Relaxed surfaces of Pd2MnSn (Fm-3m)

Miller indices refer to the conventional cell with roughly a = 6.4 Å. A slab's termination, or an adsorbate's site, needn't be the most stable one. Unless it was free, the lattice is the bulk crystal's, which may come from another functional.

A (110) slab (4 Mn, 8 Pd and 4 Sn atoms, net moment 17.9 μB), relaxed in RPBE:
16
Lattice="4.588 0 0 0 6.4885 0 0 0 21.1621" pbc="T T F"
Sn 0 3.244 6.978
Mn 0 0 7.19
Pd 2.294 1.666 7.264
Pd 2.294 4.822 7.264
Sn 2.294 0 9.424
Pd 0 1.67 9.419
Pd 0 4.818 9.419
Mn 2.294 3.244 9.463
Mn 0 0 11.7
Pd 2.294 1.574 11.743
Sn 0 3.244 11.738
Pd 2.294 4.915 11.743
Pd 0 1.578 13.898
Pd 0 4.911 13.898
Mn 2.294 3.244 13.972
Sn 2.294 0 14.184

A (110) slab with H added as an adsorbate (1 H, 8 Mn, 16 Pd and 8 Sn atoms, net moment 35.7 μB), relaxed in RPBE with the first 16 atoms held:
33
Lattice="4.588 6.4885 0 -4.588 6.4885 0 0 0 21.1621" pbc="T T F"
Sn 0 3.244 5.728
Sn 0 9.733 5.728
Mn 0 0 5.94
Mn 0 6.488 5.94
Pd -2.294 4.822 6.014
Pd 2.294 4.822 6.014
Pd -2.294 8.155 6.014
Pd 2.294 8.155 6.014
Pd 0 1.67 8.169
Mn -2.294 3.244 8.213
Mn 2.294 3.244 8.213
Pd 0 4.818 8.169
Sn -2.294 6.488 8.174
Sn 2.294 6.488 8.174
Pd 0 8.159 8.169
Pd 0 11.307 8.169
Sn 0 3.244 10.443
Mn 0 0.011 10.462
Pd -2.284 4.896 10.494
Pd 2.284 4.896 10.494
Mn 0 6.477 10.462
Pd -2.304 8.081 10.494
Pd 2.304 8.081 10.494
Sn 0 9.733 10.509
Pd 0 8.041 12.646
Pd 0 11.425 12.646
Pd 0 1.657 12.704
Pd 0 4.832 12.704
Mn -2.279 9.733 12.763
Mn 2.279 9.733 12.763
Sn -2.294 6.489 12.901
Sn 2.294 6.489 12.901
H 0 3.244 13.62

A (110) slab with H added as an adsorbate (1 H, 8 Mn, 16 Pd and 8 Sn atoms, net moment 35.7 μB), relaxed in RPBE with the first 16 atoms held:
33
Lattice="4.588 6.4885 0 -4.588 6.4885 0 0 0 21.1621" pbc="T T F"
Sn 0 3.244 5.728
Sn 0 9.733 5.728
Mn 0 0 5.94
Mn 0 6.488 5.94
Pd -2.294 4.822 6.014
Pd 2.294 4.822 6.014
Pd -2.294 8.155 6.014
Pd 2.294 8.155 6.014
Pd 0 1.67 8.169
Mn -2.294 3.244 8.213
Mn 2.294 3.244 8.213
Pd 0 4.818 8.169
Sn -2.294 6.488 8.174
Sn 2.294 6.488 8.174
Pd 0 8.159 8.169
Pd 0 11.307 8.169
Sn -0.023 3.244 10.441
Pd -2.318 4.897 10.486
Pd 2.261 4.898 10.497
Mn -0.023 6.467 10.464
Mn 4.565 6.51 10.464
Pd -2.328 8.079 10.497
Pd 2.27 8.079 10.486
Sn -0.021 9.733 10.512
Pd -0.027 8.023 12.642
Pd -0.027 11.443 12.642
Pd -0.018 1.675 12.709
Pd -0.018 4.813 12.709
Mn -2.271 9.733 12.745
Mn 2.23 9.733 12.765
Sn -2.325 6.491 12.9
Sn 2.263 6.486 12.9
H -0.52 3.244 13.585

A (110) slab with CO added as an adsorbate (1 C, 8 Mn, 1 O, 16 Pd and 8 Sn atoms, net moment 35.1 μB), relaxed in RPBE with the first 16 atoms held:
34
Lattice="4.588 6.4885 0 -4.588 6.4885 0 0 0 21.1621" pbc="T T F"
Sn 0 3.244 5.728
Sn 0 9.733 5.728
Mn 0 0 5.94
Mn 0 6.488 5.94
Pd -2.294 4.822 6.014
Pd 2.294 4.822 6.014
Pd -2.294 8.155 6.014
Pd 2.294 8.155 6.014
Pd 0 1.67 8.169
Mn -2.294 3.244 8.213
Mn 2.294 3.244 8.213
Pd 0 4.818 8.169
Sn -2.294 6.488 8.174
Sn 2.294 6.488 8.174
Pd 0 8.159 8.169
Pd 0 11.307 8.169
Sn 0.044 3.244 10.464
Pd -2.268 4.882 10.478
Pd 2.331 4.921 10.479
Mn -4.559 6.526 10.465
Mn 0.029 6.451 10.465
Pd -2.257 8.055 10.479
Pd 2.32 8.095 10.478
Sn -0.003 9.733 10.521
Pd 0.021 8.003 12.636
Pd 0.021 11.462 12.636
Mn 2.252 9.733 12.707
Pd 0.044 1.701 12.754
Pd 0.044 4.787 12.754
Mn -2.233 9.733 12.757
Sn -2.252 6.459 12.889
Sn 2.336 6.517 12.889
C 0.991 3.244 14.225
O 0.704 3.244 15.372

A (110) slab (8 Mn, 16 Pd and 8 Sn atoms, net moment 35.9 μB), relaxed in RPBE with the first 16 atoms held:
32
Lattice="4.588 6.4885 0 -4.588 6.4885 0 0 0 21.1621" pbc="T T F"
Sn 0 3.244 5.728
Sn 0 9.733 5.728
Mn 0 0 5.94
Mn 0 6.488 5.94
Pd -2.294 4.822 6.014
Pd 2.294 4.822 6.014
Pd -2.294 8.155 6.014
Pd 2.294 8.155 6.014
Pd 0 1.67 8.169
Mn -2.294 3.244 8.213
Mn 2.294 3.244 8.213
Pd 0 4.818 8.169
Sn -2.294 6.488 8.174
Sn 2.294 6.488 8.174
Pd 0 8.159 8.169
Pd 0 11.307 8.169
Mn 0.002 0.003 10.443
Mn 0.002 6.485 10.443
Sn 0.005 3.244 10.49
Pd -2.295 4.908 10.491
Pd 2.299 4.918 10.491
Pd -2.289 8.059 10.491
Pd 2.293 8.068 10.491
Sn -0.001 9.733 10.491
Pd -0.006 1.577 12.645
Pd -0.006 4.912 12.645
Pd -0.006 8.063 12.646
Pd -0.006 11.403 12.646
Mn 2.286 3.244 12.716
Mn 2.29 9.733 12.72
Sn -2.3 6.487 12.928
Sn 2.288 6.49 12.928
